Relaxed structures: Si0.84375Ge0.15625/Si0.8125Ge0.1875 on Si0.75Ge0.25(001)

Each layer is strained to the substrate's lattice, and an alloy is one quasirandom cell.

A superlattice of the two layers (Ge17Si79), relaxed in r2SCAN:
96
Lattice="7.7584 0 0 0 7.7584 0 0 0 32.688" pbc="T T T"
Ge 3.879 0.002 0.692
Si 0.035 3.881 0.685
Si 3.843 3.877 0.668
Si 0.001 7.755 0.707
Ge 5.813 3.875 2.039
Si 5.838 0.003 2.072
Si 1.944 3.88 2.058
Si 1.92 7.756 2.073
Si 1.938 1.941 3.414
Si 5.821 1.921 3.432
Si 1.961 5.816 3.403
Si 5.797 5.837 3.413
Si 0.003 1.939 4.77
Si 3.876 1.936 4.766
Ge 0.001 5.819 4.779
Si 3.878 5.823 4.774
Si 0.002 0.03 6.144
Si 3.877 0.006 6.124
Si -0.001 3.849 6.138
Si 3.88 3.873 6.118
Si 1.943 0.012 7.478
Si 5.815 0.012 7.48
Si 1.939 3.868 7.472
Si 5.819 3.868 7.473
Si 1.939 1.941 8.84
Si 5.819 1.944 8.845
Si 1.935 5.819 8.792
Si 5.823 5.816 8.798
Si 0.003 1.937 10.2
Si 3.876 1.96 10.178
Ge 0.003 5.822 10.198
Ge 3.876 5.797 10.175
Si 0.001 0.026 11.584
Ge 3.878 0.031 11.58
Si 0.021 3.854 11.562
Si 3.857 3.85 11.557
Si 5.84 0.013 12.949
Si 1.942 3.864 12.921
Ge 5.815 3.866 12.934
Si 1.918 0.014 12.952
Si 1.937 1.948 14.306
Si 5.822 1.914 14.329
Si 1.961 5.81 14.256
Si 5.797 5.844 14.288
Ge 0.01 5.818 15.647
Si 3.869 5.824 15.638
Si 0.005 1.941 15.667
Si 3.875 1.935 15.658
Si 0.035 0.018 17.023
Si 3.897 3.885 16.99
Si 7.741 3.862 17.024
Si 3.844 7.753 16.998
Si 1.947 0.002 18.396
Ge 1.949 3.877 18.39
Si 5.81 3.899 18.363
Ge 5.812 7.737 18.36
Si 1.946 1.917 19.77
Ge 5.813 1.964 19.766
Si 1.943 5.84 19.763
Si 5.816 5.795 19.75
Si 0.024 1.939 21.125
Si 3.855 1.939 21.142
Si 3.885 5.818 21.107
Si 7.753 5.818 21.095
Si 0.003 3.887 22.453
Si 3.877 3.888 22.472
Si 3.884 7.749 22.472
Si 7.755 7.75 22.453
Si 1.932 3.908 23.799
Si 5.828 3.88 23.816
Si 1.932 7.73 23.799
Si 5.828 7.757 23.816
Ge 1.914 1.943 25.163
Si 5.844 1.936 25.163
Si 1.915 5.816 25.162
Si 5.843 5.822 25.162
Si 0.002 5.82 26.532
Ge 3.877 5.819 26.535
Ge 3.907 1.94 26.565
Si 7.733 1.939 26.559
Si 3.903 3.889 27.939
Si 7.734 3.888 27.889
Si 0.021 7.751 27.891
Si 3.857 7.75 27.938
Ge 1.926 3.881 29.286
Si 5.832 3.912 29.274
Ge 5.828 7.725 29.279
Si 1.928 7.756 29.283
Si 1.926 1.914 30.655
Ge 5.831 1.969 30.666
Si 1.928 5.844 30.661
Si 5.83 5.791 30.68
Si 0.029 1.935 32.047
Si 3.849 1.959 32.005
Si 0.007 5.821 32.029
Si 3.871 5.8 31.995
